Relaxed point defects in MgCd4O5 (R-3m)

Each is one defect in a periodic cell, named by the atoms that it adds and removes. Nearby atoms may have rearranged, and its site needn't be the most stable one. Unless it was free, the lattice is the bulk crystal's, which may come from another functional.

One Mg vacancy (Cd128Mg31O160, charge -1, atomic moments summing to 0.9 μB), relaxed in r2SCAN+rVV10:
319
Lattice="-12.9362 0 0 -6.4681 -11.2031 0 -6.4681 3.7344 26.8817" pbc="T T T"
O -16.195 -11.179 -0.002
O -9.68 -11.18 -0.001
O -17.777 -8.436 -0.002
O -8.099 -8.438 0
O -14.52 -2.796 -0.002
O -11.356 -2.796 -0.001
O -12.938 -0.002 0.007
Mg -14.56 -6.535 1.15
Mg -11.317 -6.534 1.15
Mg -8.064 -6.532 1.149
Mg -16.175 -9.339 1.156
Mg -12.938 -9.342 1.152
Mg -9.697 -9.341 1.155
Mg -6.467 -9.344 1.162
Mg -4.873 -6.526 1.156
Mg -12.938 -3.727 1.154
Mg -9.69 -3.717 1.15
Mg -3.252 -3.723 1.157
Mg -8.083 -0.957 1.159
Mg -4.853 -0.957 1.159
Mg -11.325 -0.929 1.161
Mg -1.611 -0.931 1.164
O -17.793 -10.273 2.279
O -8.08 -10.272 2.279
O -14.571 -10.242 2.256
O -11.302 -10.242 2.258
O -16.157 -7.494 2.257
O -12.935 -7.467 2.266
O -9.715 -7.486 2.262
O -6.47 -7.485 2.278
O -14.525 -4.668 2.259
O -11.341 -4.671 2.263
O -12.935 -1.863 2.279
O -9.718 -1.86 2.276
O -3.218 -1.858 2.275
O -8.271 -4.773 2.353
O -4.672 -4.768 2.352
O -6.466 -1.664 2.351
Cd -6.46 -5.546 3.588
Cd -8.031 -2.817 3.588
Cd -4.899 -2.824 3.589
Cd -17.785 -8.396 3.692
Cd -14.557 -8.406 3.683
Cd -11.317 -8.41 3.683
Cd -8.082 -8.399 3.693
Cd -16.123 -5.629 3.727
Cd -12.941 -5.595 3.683
Cd -9.751 -5.63 3.729
Cd -14.561 -2.803 3.696
Cd -11.313 -2.799 3.694
Cd -12.935 0 3.701
Cd -9.694 -0.003 3.692
Cd -3.241 -0.006 3.695
Cd -6.468 0.054 3.728
O -19.403 -9.336 5.099
O -16.166 -9.332 5.096
O -12.934 -9.32 5.101
O -9.704 -9.33 5.095
O -17.799 -6.539 5.091
O -14.542 -6.539 5.098
O -11.322 -6.537 5.093
O -8.077 -6.536 5.084
O -16.17 -3.725 5.092
O -12.933 -3.739 5.094
O -9.699 -3.728 5.085
O -6.47 -3.737 5.057
O -14.548 -0.931 5.097
O -11.319 -0.932 5.099
O -8.096 -0.941 5.096
O -4.84 -0.938 5.097
Cd -8.077 -4.662 6.449
Cd -4.856 -4.661 6.448
Cd -6.465 -1.874 6.448
Cd -17.787 -10.27 6.476
Cd -14.558 -10.276 6.479
Cd -11.311 -10.278 6.48
Cd -8.083 -10.272 6.476
Cd -16.179 -7.47 6.479
Cd -12.935 -7.467 6.485
Cd -9.689 -7.473 6.482
Cd -6.468 -7.46 6.464
Cd -14.556 -4.656 6.481
Cd -11.317 -4.655 6.482
Cd -12.937 -1.865 6.476
Cd -9.695 -1.871 6.465
Cd -3.239 -1.87 6.465
O -17.789 -8.401 7.877
O -14.549 -8.399 7.869
O -11.318 -8.399 7.87
O -8.079 -8.401 7.876
O -16.171 -5.601 7.87
O -12.934 -5.601 7.87
O -9.701 -5.601 7.866
O -6.468 -5.596 7.866
O -14.551 -2.798 7.881
O -11.316 -2.796 7.878
O -8.08 -2.803 7.867
O -4.856 -2.803 7.87
O -12.935 0.002 7.882
O -9.703 0.001 7.879
O -6.468 0 7.871
O -3.23 0.002 7.882
Cd -19.403 -9.335 9.262
Cd -16.17 -9.335 9.26
Cd -12.935 -9.339 9.26
Cd -9.699 -9.336 9.262
Cd -17.79 -6.529 9.255
Cd -14.555 -6.531 9.26
Cd -11.316 -6.532 9.26
Cd -8.081 -6.529 9.255
Cd -16.175 -3.733 9.255
Cd -12.935 -3.732 9.262
Cd -9.696 -3.733 9.256
Cd -6.467 -3.734 9.253
Cd -14.553 -0.933 9.262
Cd -11.318 -0.933 9.262
Cd -8.082 -0.938 9.255
Cd -4.852 -0.938 9.255
O -19.404 -7.467 10.654
O -16.17 -7.468 10.651
O -12.936 -7.468 10.65
O -9.7 -7.468 10.652
O -17.787 -4.668 10.655
O -14.552 -4.667 10.653
O -11.318 -4.667 10.652
O -8.084 -4.668 10.655
O -16.171 -1.868 10.656
O -12.935 -1.866 10.659
O -9.7 -1.867 10.655
O -6.468 -1.866 10.655
O -14.552 0.935 10.659
O -11.316 0.936 10.657
O -8.085 0.934 10.651
O -4.849 0.934 10.653
Cd -21.02 -8.401 12.044
Cd -17.786 -8.4 12.043
Cd -14.553 -8.402 12.042
Cd -11.318 -8.402 12.042
Cd -19.404 -5.601 12.043
Cd -16.17 -5.601 12.042
Cd -12.935 -5.601 12.043
Cd -9.701 -5.601 12.043
Cd -17.788 -2.801 12.043
Cd -14.553 -2.801 12.043
Cd -11.317 -2.801 12.044
Cd -8.084 -2.801 12.043
Cd -16.17 -0.001 12.044
Cd -12.935 0.001 12.045
Cd -9.7 -0.001 12.044
Cd -6.467 0 12.042
O -17.785 -6.535 13.439
O -14.552 -6.535 13.438
O -11.318 -6.536 13.438
O -8.085 -6.535 13.439
O -16.169 -3.735 13.44
O -12.935 -3.735 13.44
O -9.701 -3.735 13.44
O -6.467 -3.735 13.441
O -14.552 -0.934 13.44
O -11.318 -0.934 13.44
O -8.083 -0.933 13.439
O -4.851 -0.933 13.439
O -12.935 1.867 13.44
O -9.701 1.867 13.439
O -6.467 1.867 13.437
O -3.233 1.867 13.439
Cd -19.403 -7.469 14.837
Cd -16.169 -7.469 14.837
Cd -12.935 -7.469 14.836
Cd -9.701 -7.469 14.837
Cd -17.786 -4.669 14.837
Cd -14.552 -4.669 14.836
Cd -11.318 -4.669 14.837
Cd -8.084 -4.669 14.837
Cd -16.169 -1.867 14.836
Cd -12.935 -1.868 14.837
Cd -9.701 -1.868 14.836
Cd -6.467 -1.867 14.837
Cd -14.552 0.933 14.837
Cd -11.318 0.933 14.837
Cd -8.084 0.933 14.837
Cd -4.85 0.933 14.837
O -21.02 -8.404 16.225
O -17.786 -8.404 16.224
O -14.552 -8.403 16.224
O -11.318 -8.403 16.224
O -19.403 -5.604 16.223
O -16.169 -5.602 16.224
O -12.935 -5.602 16.224
O -9.701 -5.603 16.224
O -17.785 -2.801 16.223
O -14.552 -2.801 16.224
O -11.318 -2.801 16.224
O -8.085 -2.801 16.223
O -16.168 -0.001 16.224
O -12.935 -0.001 16.225
O -9.701 -0.001 16.224
O -6.467 -0.001 16.224
Cd -21.02 -6.538 17.62
Cd -17.787 -6.538 17.619
Cd -14.553 -6.536 17.618
Cd -11.318 -6.536 17.618
Cd -19.404 -3.735 17.616
Cd -16.168 -3.734 17.619
Cd -12.935 -3.734 17.621
Cd -9.702 -3.734 17.619
Cd -17.785 -0.934 17.619
Cd -14.551 -0.934 17.621
Cd -11.319 -0.934 17.621
Cd -8.086 -0.934 17.619
Cd -16.168 1.866 17.621
Cd -12.935 1.865 17.621
Cd -9.702 1.865 17.621
Cd -6.467 1.866 17.618
O -22.636 -7.47 19.004
O -19.404 -7.474 19.006
O -16.171 -7.47 19.004
O -12.935 -7.47 19.004
O -21.02 -4.668 19
O -17.789 -4.668 19
O -14.553 -4.667 19.003
O -11.318 -4.668 19.003
O -19.404 -1.87 19
O -16.166 -1.866 19.006
O -12.936 -1.867 19.008
O -9.705 -1.866 19.006
O -17.785 0.932 19.003
O -14.551 0.932 19.008
O -11.32 0.932 19.009
O -8.086 0.932 19.004
Cd -22.636 -5.602 20.401
Cd -19.405 -5.603 20.403
Cd -16.173 -5.601 20.401
Cd -12.936 -5.6 20.4
Cd -21.022 -2.802 20.403
Cd -17.787 -2.801 20.403
Cd -14.552 -2.796 20.413
Cd -11.321 -2.796 20.412
Cd -19.404 -0.003 20.401
Cd -16.165 -0.002 20.412
Cd -12.936 -0.001 20.418
Cd -9.708 -0.002 20.412
Cd -17.785 2.798 20.401
Cd -14.549 2.795 20.413
Cd -11.324 2.796 20.413
Cd -8.088 2.799 20.4
O -21.019 -6.536 21.783
O -17.792 -6.536 21.784
O -14.554 -6.536 21.785
O -11.32 -6.537 21.786
O -19.406 -3.736 21.786
O -16.175 -3.734 21.782
O -12.937 -3.735 21.785
O -9.7 -3.734 21.783
O -17.788 -0.938 21.782
O -14.544 -0.929 21.807
O -11.329 -0.929 21.808
O -8.087 -0.938 21.783
O -16.17 1.866 21.786
O -12.937 1.855 21.809
O -9.705 1.866 21.787
O -6.469 1.867 21.785
Cd -22.64 -7.469 23.181
Cd -19.406 -7.481 23.205
Cd -16.172 -7.469 23.181
Cd -12.938 -7.47 23.185
Cd -21.023 -4.67 23.186
Cd -17.789 -4.669 23.185
Cd -14.556 -4.671 23.181
Cd -11.32 -4.671 23.18
Cd -19.405 -1.869 23.185
Cd -16.163 -1.864 23.204
Cd -12.938 -1.867 23.227
Cd -9.713 -1.864 23.205
Cd -17.79 0.932 23.18
Cd -14.553 0.93 23.227
Cd -11.324 0.929 23.227
Cd -8.085 0.932 23.18
O -22.638 -5.603 24.605
O -19.406 -5.6 24.611
O -16.176 -5.604 24.606
O -12.939 -5.615 24.613
O -21.019 -2.805 24.61
O -17.794 -2.806 24.611
O -14.566 -2.829 24.595
O -11.311 -2.828 24.597
O -19.407 -0.005 24.605
O -16.199 0.001 24.596
O -9.679 0.002 24.598
O -17.799 2.804 24.612
O -14.571 2.819 24.598
O -11.307 2.817 24.6
O -8.078 2.804 24.612
O -12.939 -0.002 24.688
Mg -24.253 -6.535 25.728
Mg -21.024 -6.545 25.722
Mg -17.787 -6.545 25.722
Mg -14.558 -6.535 25.728
Mg -12.938 -3.766 25.722
Mg -22.648 -3.733 25.72
Mg -19.405 -3.736 25.721
Mg -16.164 -3.733 25.718
Mg -21.03 -0.93 25.72
Mg -17.782 -0.93 25.719
Mg -19.406 1.861 25.727
Mg -16.199 1.881 25.722
Mg -9.673 1.882 25.723
Mg -14.481 -0.894 25.859
Mg -11.398 -0.894 25.862
Mg -12.939 1.779 25.862
O -12.939 -2.054 26.833
O -14.715 1.022 26.833
O -11.162 1.023 26.831
O -21.016 -4.665 26.869
O -17.792 -4.665 26.871
O -19.404 -1.873 26.871
O -16.17 -1.867 26.874
O -9.705 -1.867 26.872
O -12.937 3.732 26.873

One interstitial Mg atom (Cd128Mg33O160, charge +2), loosely relaxed in r2SCAN+rVV10:
321
Lattice="-12.9362 0 0 -6.4681 -11.2031 0 -6.4681 3.7344 26.8817" pbc="T T T"
O -14.555 -8.404 0
O -11.319 -8.403 -0.001
O -8.083 -8.404 0
O -4.851 -8.403 0.001
O -12.937 -5.602 -0.001
O -9.702 -5.602 -0.001
O -6.467 -5.602 0
O -3.234 -5.602 0
O -11.319 -2.799 0
O -8.085 -2.8 0
O -4.851 -2.801 0.002
O -1.617 -2.8 0
O -9.702 0 0.001
O -6.469 0 0
O -3.233 0 0
O 0 0 0.001
Mg -16.171 -9.336 1.154
Mg -12.936 -9.336 1.152
Mg -9.701 -9.335 1.152
Mg -6.467 -9.336 1.153
Mg -14.554 -6.535 1.151
Mg -11.319 -6.535 1.151
Mg -8.085 -6.535 1.151
Mg -4.85 -6.536 1.153
Mg -12.936 -3.733 1.152
Mg -9.702 -3.734 1.152
Mg -6.47 -3.735 1.152
Mg -3.232 -3.735 1.152
Mg -11.319 -0.932 1.152
Mg -8.086 -0.932 1.153
Mg -4.851 -0.93 1.151
Mg -1.615 -0.932 1.153
O -17.787 -10.268 2.263
O -14.555 -10.269 2.262
O -11.318 -10.271 2.258
O -8.081 -10.269 2.262
O -16.171 -7.469 2.262
O -12.937 -7.468 2.255
O -9.699 -7.468 2.256
O -6.465 -7.469 2.262
O -14.555 -4.665 2.258
O -11.319 -4.665 2.256
O -8.082 -4.666 2.258
O -4.85 -4.669 2.261
O -12.934 -1.863 2.262
O -9.702 -1.863 2.261
O -6.469 -1.864 2.26
O -3.231 -1.864 2.26
Cd -17.786 -8.403 3.685
Cd -14.555 -8.402 3.679
Cd -11.319 -8.402 3.673
Cd -8.082 -8.402 3.68
Cd -16.172 -5.602 3.68
Cd -12.937 -5.6 3.673
Cd -9.701 -5.6 3.673
Cd -6.466 -5.603 3.68
Cd -14.553 -2.797 3.68
Cd -11.318 -2.797 3.679
Cd -8.085 -2.797 3.679
Cd -4.851 -2.799 3.672
Cd -12.934 0.002 3.685
Cd -9.703 0.002 3.684
Cd -6.47 0 3.68
Cd -3.231 0 3.68
O -19.399 -9.338 5.094
O -16.175 -9.338 5.093
O -12.939 -9.338 5.072
O -9.7 -9.338 5.071
O -17.787 -6.543 5.094
O -14.556 -6.535 5.072
O -11.319 -6.535 5.067
O -8.082 -6.535 5.072
O -16.174 -3.731 5.075
O -12.938 -3.731 5.071
O -9.701 -3.731 5.071
O -6.465 -3.732 5.074
O -14.547 -0.929 5.094
O -11.319 -0.927 5.093
O -8.092 -0.929 5.093
O -4.851 -0.937 5.076
Cd -11.32 -10.267 6.44
Cd -12.936 -7.468 6.44
Cd -9.703 -7.468 6.439
Cd -14.551 -4.669 6.44
Cd -11.319 -4.668 6.437
Cd -8.087 -4.669 6.439
Cd -4.851 -4.659 6.446
Cd -6.46 -1.872 6.447
Cd -3.242 -1.872 6.448
Cd -17.787 -10.269 6.468
Cd -14.553 -10.266 6.457
Cd -8.085 -10.266 6.457
Cd -16.168 -7.47 6.458
Cd -6.47 -7.47 6.458
Cd -12.934 -1.869 6.457
Cd -9.704 -1.868 6.457
O -14.554 -8.403 7.848
O -11.319 -8.392 7.843
O -8.085 -8.403 7.847
O -16.164 -5.592 7.848
O -12.927 -5.606 7.843
O -9.712 -5.606 7.843
O -6.476 -5.591 7.847
O -14.558 -2.813 7.847
O -11.319 -2.8 7.847
O -8.08 -2.813 7.847
O -6.457 0.001 7.848
O -3.246 0.001 7.848
O -17.787 -8.418 7.914
O -4.852 -2.802 7.89
O -12.923 0.006 7.913
O -9.715 0.008 7.913
Cd -19.411 -9.333 9.243
Cd -16.164 -9.333 9.245
Cd -12.915 -9.315 9.214
Cd -9.724 -9.314 9.213
Cd -17.788 -6.486 9.176
Cd -14.524 -6.528 9.214
Cd -11.319 -6.535 9.243
Cd -8.115 -6.527 9.213
Cd -12.928 -3.764 9.213
Cd -9.71 -3.763 9.213
Cd -16.168 -3.737 9.244
Cd -6.471 -3.737 9.244
Cd -14.596 -0.96 9.176
Cd -8.044 -0.96 9.178
Cd -11.318 -0.942 9.244
Cd -4.851 -0.931 9.243
O -12.935 -7.468 10.648
O -9.704 -7.468 10.648
O -19.463 -7.444 10.587
O -16.112 -7.446 10.588
O -14.551 -4.67 10.632
O -11.319 -4.671 10.648
O -8.088 -4.67 10.631
O -12.927 -1.931 10.587
O -9.709 -1.93 10.588
O -4.851 0.936 10.632
O -14.603 0.971 10.586
O -8.036 0.969 10.589
O -17.787 -4.692 10.671
O -16.152 -1.858 10.67
O -6.486 -1.858 10.67
O -11.319 0.935 10.93
Cd -17.789 -8.022 11.858
Cd -13.26 -0.189 11.858
Cd -9.379 -0.191 11.862
Cd -21.024 -8.401 12.036
Cd -14.552 -8.403 12.037
Cd -11.319 -8.389 12.032
Cd -12.924 -5.608 12.032
Cd -9.713 -5.607 12.032
Cd -19.445 -5.549 12.045
Cd -16.13 -5.549 12.046
Cd -14.579 -2.861 12.045
Cd -8.059 -2.862 12.045
Cd -11.318 -2.803 12.035
Cd -16.235 0.007 12.045
Cd -6.403 0.008 12.045
Cd -17.787 -2.801 12.05
Mg -11.319 0.936 12.889
O -21.008 -6.543 13.425
O -14.566 -6.544 13.425
O -11.319 -6.535 13.443
O -12.934 -3.717 13.425
O -9.703 -3.717 13.425
O -12.891 1.843 13.45
O -16.155 1.86 13.424
O -6.482 1.86 13.425
O -17.787 -6.501 13.458
O -19.395 -3.729 13.462
O -16.178 -3.729 13.462
O -8.055 -0.951 13.458
O -17.786 -0.942 13.461
O -14.58 -0.949 13.456
O -11.318 -0.879 13.452
O -9.747 1.84 13.456
Cd -19.403 -7.462 14.848
Cd -16.171 -7.461 14.848
Cd -12.939 -7.47 14.84
Cd -9.7 -7.47 14.84
Cd -11.319 -4.665 14.84
Cd -12.943 -1.869 14.848
Cd -9.694 -1.869 14.848
Cd -14.558 0.929 14.847
Cd -8.078 0.928 14.849
Cd -17.787 -4.656 14.877
Cd -14.548 -4.67 14.853
Cd -8.089 -4.67 14.854
Cd -16.18 -1.872 14.875
Cd -6.457 -1.872 14.876
Cd -4.85 0.939 14.853
Cd -11.317 0.932 15.365
O -21.004 -8.413 16.218
O -14.571 -8.413 16.219
O -11.319 -8.4 16.214
O -19.408 -5.602 16.231
O -16.165 -5.601 16.231
O -12.934 -5.602 16.213
O -9.704 -5.602 16.214
O -14.551 -2.804 16.23
O -11.319 -2.779 16.218
O -8.087 -2.805 16.231
O -16.172 0.004 16.23
O -6.465 0.004 16.23
O -17.788 -8.322 16.298
O -17.787 -2.8 16.256
O -13.005 -0.04 16.296
O -9.631 -0.042 16.299
Cd -21.024 -6.528 17.629
Cd -14.549 -6.529 17.629
Cd -11.319 -6.535 17.622
Cd -19.407 -3.736 17.645
Cd -16.167 -3.736 17.646
Cd -12.94 -3.74 17.629
Cd -9.697 -3.74 17.629
Cd -17.787 -0.93 17.645
Cd -16.177 1.866 17.628
Cd -6.46 1.866 17.629
Cd -17.787 -6.496 17.67
Cd -14.585 -0.953 17.668
Cd -11.319 -0.998 17.715
Cd -8.051 -0.953 17.669
Cd -12.991 1.898 17.714
Cd -9.646 1.899 17.716
O -22.636 -7.471 18.996
O -19.41 -7.452 19.037
O -16.163 -7.451 19.037
O -12.937 -7.47 18.996
O -21.022 -4.669 19.013
O -17.787 -4.658 19.03
O -14.55 -4.669 19.012
O -11.319 -4.665 18.996
O -19.395 -1.873 19.029
O -16.178 -1.872 19.029
O -12.948 -1.882 19.037
O -9.689 -1.882 19.037
O -17.786 0.935 19.012
O -14.572 0.93 19.037
O -11.319 0.934 18.981
O -8.065 0.93 19.038
Cd -22.639 -5.603 20.408
Cd -19.408 -5.595 20.431
Cd -16.166 -5.594 20.43
Cd -12.934 -5.603 20.408
Cd -21.016 -2.809 20.431
Cd -17.787 -2.801 20.432
Cd -14.558 -2.808 20.431
Cd -11.319 -2.818 20.432
Cd -19.395 -0.002 20.43
Cd -16.178 -0.001 20.431
Cd -12.94 -0.003 20.427
Cd -9.697 -0.003 20.427
Cd -17.786 2.801 20.408
Cd -14.567 2.808 20.432
Cd -11.319 2.805 20.428
Cd -8.07 2.808 20.432
O -21.027 -6.533 21.801
O -17.787 -6.534 21.805
O -14.548 -6.533 21.801
O -11.319 -6.536 21.784
O -19.404 -3.736 21.809
O -16.17 -3.736 21.808
O -12.936 -3.742 21.802
O -9.702 -3.742 21.802
O -17.787 -0.934 21.808
O -14.554 -0.935 21.805
O -11.319 -0.933 21.792
O -8.083 -0.935 21.804
O -16.175 1.869 21.802
O -12.935 1.865 21.792
O -9.703 1.866 21.793
O -6.462 1.869 21.801
Cd -22.642 -7.468 23.193
Cd -19.406 -7.469 23.194
Cd -16.169 -7.469 23.195
Cd -12.932 -7.468 23.193
Cd -21.024 -4.671 23.199
Cd -17.787 -4.67 23.201
Cd -14.552 -4.671 23.199
Cd -11.319 -4.674 23.194
Cd -19.405 -1.868 23.2
Cd -16.17 -1.868 23.2
Cd -12.936 -1.87 23.195
Cd -9.702 -1.87 23.194
Cd -17.787 0.934 23.198
Cd -14.555 0.933 23.194
Cd -11.32 0.932 23.195
Cd -8.084 0.933 23.194
O -22.641 -5.605 24.622
O -19.406 -5.604 24.623
O -16.17 -5.605 24.624
O -12.935 -5.605 24.622
O -21.023 -2.803 24.623
O -17.788 -2.803 24.624
O -14.553 -2.803 24.623
O -11.32 -2.802 24.619
O -19.405 -0.001 24.623
O -16.171 0 24.623
O -12.937 -0.002 24.62
O -9.703 -0.002 24.62
O -17.788 2.801 24.622
O -14.554 2.799 24.619
O -11.32 2.798 24.62
O -8.086 2.799 24.619
Mg -24.255 -6.536 25.724
Mg -21.022 -6.537 25.724
Mg -17.788 -6.536 25.723
Mg -14.552 -6.537 25.724
Mg -22.639 -3.736 25.723
Mg -19.405 -3.736 25.724
Mg -16.17 -3.736 25.724
Mg -12.935 -3.736 25.723
Mg -21.021 -0.935 25.723
Mg -17.787 -0.934 25.725
Mg -14.554 -0.935 25.723
Mg -11.319 -0.935 25.724
Mg -19.404 1.867 25.723
Mg -16.17 1.867 25.723
Mg -12.937 1.867 25.723
Mg -9.701 1.866 25.722
